Relaxed structures from a DFT study of the gas-phase ligand exchange Co(acac)2 + BH3 → CoH(acac) + BH2OC(CH3)(CHC(CH3)(O)); acac: acetylacetonate

They can include metastable forms and fragments. Learned potentials proposed many of the starting structures.

A free molecule (1 B, 5 C, 9 H and 2 O atoms, singlet), relaxed in ωB97X-D3(BJ):
17
pbc="F F F"
B 0.704 -0.241 -1.904
H 1.428 0.736 -1.956
H 0.656 -0.939 -2.882
O 1.159 -1.091 -0.71
C 0.889 -0.658 0.466
C 1.61 -1.337 1.591
H 1.313 -0.94 2.57
H 1.402 -2.416 1.549
H 2.694 -1.207 1.451
C -0.07 0.341 0.682
H -0.289 0.685 1.692
C -0.937 0.65 -0.375
C -2.217 1.402 -0.171
H -2.207 2.303 -0.804
H -3.058 0.776 -0.507
H -2.365 1.688 0.878
O -0.712 0.248 -1.572

The reactants' complex (1 B, 10 C, 1 Co, 17 H and 4 O atoms, quartet), relaxed in ωB97X-D3(BJ):
33
pbc="F F F"
Co -0.099 -0.24 -0.285
C -1.223 3.496 1.58
H -0.238 3.98 1.5
H -2.02 4.225 1.393
H -1.296 3.108 2.608
C -1.288 2.353 0.618
O -0.381 1.426 0.756
C -2.258 2.277 -0.368
H -2.978 3.094 -0.412
C -2.401 1.23 -1.328
C -3.526 1.321 -2.331
H -3.097 1.302 -3.344
H -4.137 2.224 -2.206
H -4.161 0.428 -2.229
O -1.663 0.214 -1.422
C 3.62 -1.521 -1.731
H 4.17 -0.614 -1.44
H 3.44 -1.461 -2.816
H 4.229 -2.407 -1.507
C 2.291 -1.531 -1.014
O 1.526 -0.549 -1.288
C 1.992 -2.587 -0.132
H 2.756 -3.354 -0.005
C 0.782 -2.772 0.566
C 0.606 -4 1.426
H 0.438 -3.679 2.465
H 1.472 -4.674 1.387
H -0.296 -4.539 1.1
O -0.221 -1.986 0.54
B 0.805 1.347 1.833
H 0.294 1.294 2.932
H 1.333 0.289 1.504
H 1.526 2.306 1.651

An intermediate (1 B, 10 C, 1 Co, 17 H and 4 O atoms, quartet), relaxed in ωB97X-D3(BJ):
33
pbc="F F F"
Co 0.609 0.415 -0.073
C 0.505 -3.7 -1.483
H 1.067 -3.982 -0.584
H -0.416 -4.297 -1.563
H 1.117 -3.916 -2.374
C 0.186 -2.224 -1.453
O 0.789 -1.526 -0.607
C -0.741 -1.735 -2.436
H -1.138 -2.456 -3.152
C -1.079 -0.411 -2.595
C -1.877 0.09 -3.759
H -2.186 -0.726 -4.426
H -2.763 0.627 -3.387
H -1.268 0.815 -4.321
O -0.73 0.483 -1.707
C -1.986 1.161 3.206
H -2.53 2.016 2.775
H -1.8 1.344 4.272
H -2.628 0.274 3.09
C -0.714 0.95 2.416
O -0.881 0.715 1.179
C 0.527 1.029 3.084
H 0.503 1.24 4.154
C 1.791 0.865 2.491
C 3.031 0.985 3.346
H 2.801 1.191 4.399
H 3.664 1.791 2.944
H 3.607 0.05 3.27
O 2.008 0.619 1.259
B -0.044 1.846 -1.99
H 0.892 1.874 -1.121
H -0.8 2.762 -1.776
H 0.487 1.832 -3.077

An intermediate (1 B, 10 C, 1 Co, 17 H and 4 O atoms, quartet), relaxed in ωB97X-D3(BJ):
33
pbc="F F F"
Co 0.163 0.724 -0.098
C 2.287 -2.407 -2.247
H 2.461 -2.395 -3.334
H 2.023 -3.44 -1.968
H 3.2 -2.104 -1.718
C 1.147 -1.484 -1.888
O 1.374 -0.595 -1.037
C -0.099 -1.688 -2.577
H -0.124 -2.463 -3.344
C -1.221 -0.914 -2.4
C -2.429 -1.02 -3.279
H -3.316 -1.211 -2.656
H -2.587 -0.052 -3.781
H -2.32 -1.811 -4.031
O -1.293 -0.048 -1.422
C 2.487 2.623 2.879
H 3.475 2.312 2.508
H 2.328 3.661 2.549
H 2.477 2.582 3.976
C 1.43 1.744 2.252
O 1.41 1.753 0.977
C 0.569 1.004 3.081
H 0.708 1.103 4.158
C -0.465 0.148 2.642
C -1.309 -0.568 3.671
H -1.25 -1.652 3.488
H -0.999 -0.352 4.702
H -2.36 -0.271 3.534
O -0.773 -0.089 1.433
B -1.731 1.436 -1.533
H -1.624 1.821 -2.676
H -2.803 1.61 -1.009
H -0.836 2.044 -0.853
